Relaxed surfaces of Mo3Te4 (R-3)

Miller indices refer to the conventional cell with roughly a = 10.1 Å, c = 11.6 Å. A slab's termination, or an adsorbate's site, needn't be the most stable one. Unless it was free, the lattice is the bulk crystal's, which may come from another functional.

A (10-11) slab (12 Mo and 16 Te atoms), relaxed in PBEsol:
28
Lattice="7.0253 0 0 -0.2426 7.0211 0 0 0 26.9652" pbc="T T F"
Te 4.974 2.285 7.304
Te 1.271 1.164 7.916
Mo 2.691 3.431 8.207
Te 4.001 5.817 8.225
Te 0.45 4.795 8.926
Mo 3.568 1.266 9.443
Mo 4.966 3.601 9.674
Mo 1.34 2.509 10.271
Mo 2.729 4.862 10.49
Te 5.855 1.321 10.938
Te 2.297 0.311 11.697
Mo 3.614 2.695 11.818
Te 5.014 5.019 11.992
Te 1.223 3.879 12.586
Te 4.589 2.138 14.379
Te 0.799 0.998 14.973
Mo 2.198 3.322 15.147
Te 3.515 5.705 15.269
Te -0.043 4.696 16.027
Mo 3.083 1.155 16.475
Mo 4.473 3.508 16.694
Mo 0.846 2.416 17.291
Mo 2.244 4.75 17.523
Te 5.362 1.221 18.039
Te 1.811 0.199 18.74
Mo 3.122 2.585 18.758
Te 4.542 4.852 19.049
Te 0.838 3.731 19.661

A (10-11) slab with Te2 beyond the crystal's formula (24 Mo and 34 Te atoms), relaxed in PBEsol:
58
Lattice="7.0253 0 0 0.4852 14.0422 0 0 0 32.156" pbc="T T F"
Te 3.119 12.817 8.515
Te 2.191 2.242 9.822
Te 2.336 9.257 9.933
Te 1.17 6 10.441
Te 1.176 13.035 10.651
Te 5.708 3.089 10.78
Mo 3.38 4.498 10.752
Mo 3.6 11.572 10.791
Te 5.889 10.135 10.852
Te 4.801 6.697 11.491
Te 5.056 13.695 11.709
Mo 1.175 3.695 11.98
Mo 1.375 10.687 12.026
Mo 3.446 2.21 12.217
Mo 3.676 9.233 12.289
Mo 2.478 5.877 12.821
Mo 2.679 12.886 12.91
Mo 4.791 4.413 13.044
Mo 4.997 11.385 13.159
Te 1.133 1.41 13.486
Te 1.332 8.41 13.527
Te 0.253 4.985 14.235
Te 0.467 11.957 14.349
Mo 2.586 3.594 14.355
Mo 2.787 10.574 14.443
Te 4.876 2.134 14.538
Te 5.048 9.088 14.649
Te 3.839 5.935 15.145
Te 4.027 12.932 15.245
Te 2.027 2.617 16.911
Te 2.215 9.614 17.011
Te 1.007 6.461 17.507
Te 1.179 13.415 17.618
Mo 3.268 4.975 17.713
Te 5.588 3.592 17.807
Mo 3.469 11.955 17.801
Te 5.802 10.564 17.921
Te 4.723 7.139 18.629
Te 4.437 0.096 18.67
Mo 1.058 4.164 18.997
Mo 1.264 11.136 19.112
Mo 3.375 2.663 19.246
Mo 3.577 9.672 19.335
Mo 2.379 6.316 19.867
Mo 2.609 13.339 19.939
Mo 4.68 4.862 20.13
Mo 4.88 11.854 20.176
Te 0.999 1.854 20.447
Te 1.254 8.852 20.665
Te 7.192 5.414 21.305
Mo 2.455 3.977 21.365
Mo 2.675 11.051 21.404
Te 7.372 12.46 21.376
Te 4.879 2.514 21.505
Te 4.885 9.549 21.715
Te 3.719 6.292 22.223
Te 3.864 13.307 22.334
Te 2.935 2.732 23.641

A (10-11) slab with Te2 beyond the crystal's formula (12 Mo and 18 Te atoms), relaxed in PBEsol:
30
Lattice="7.0253 0 0 -0.2426 7.0211 0 0 0 30.2612" pbc="T T F"
Te 1.277 2.959 7.538
Te 4.936 2.364 8.901
Te 1.196 0.994 9.664
Mo 2.566 3.474 9.779
Te 3.947 5.804 9.854
Te 0.405 4.841 10.735
Mo 3.549 1.28 11.018
Mo 4.927 3.62 11.286
Mo 1.3 2.491 11.919
Mo 2.725 4.866 12.166
Te 5.818 1.3 12.537
Te 2.32 0.315 13.34
Mo 3.614 2.68 13.438
Te 5.007 5.002 13.653
Te 1.221 3.831 14.254
Te 4.592 2.185 16.007
Te 0.805 1.014 16.609
Mo 2.198 3.337 16.823
Te 3.493 5.701 16.921
Te -0.006 4.716 17.724
Mo 3.087 1.151 18.095
Mo 4.512 3.526 18.342
Mo 0.885 2.396 18.975
Mo 2.263 4.736 19.243
Te 5.407 1.175 19.526
Te 1.865 0.212 20.407
Mo 3.246 2.542 20.482
Te 4.617 5.023 20.597
Te 0.876 3.653 21.36
Te 4.535 3.058 22.723
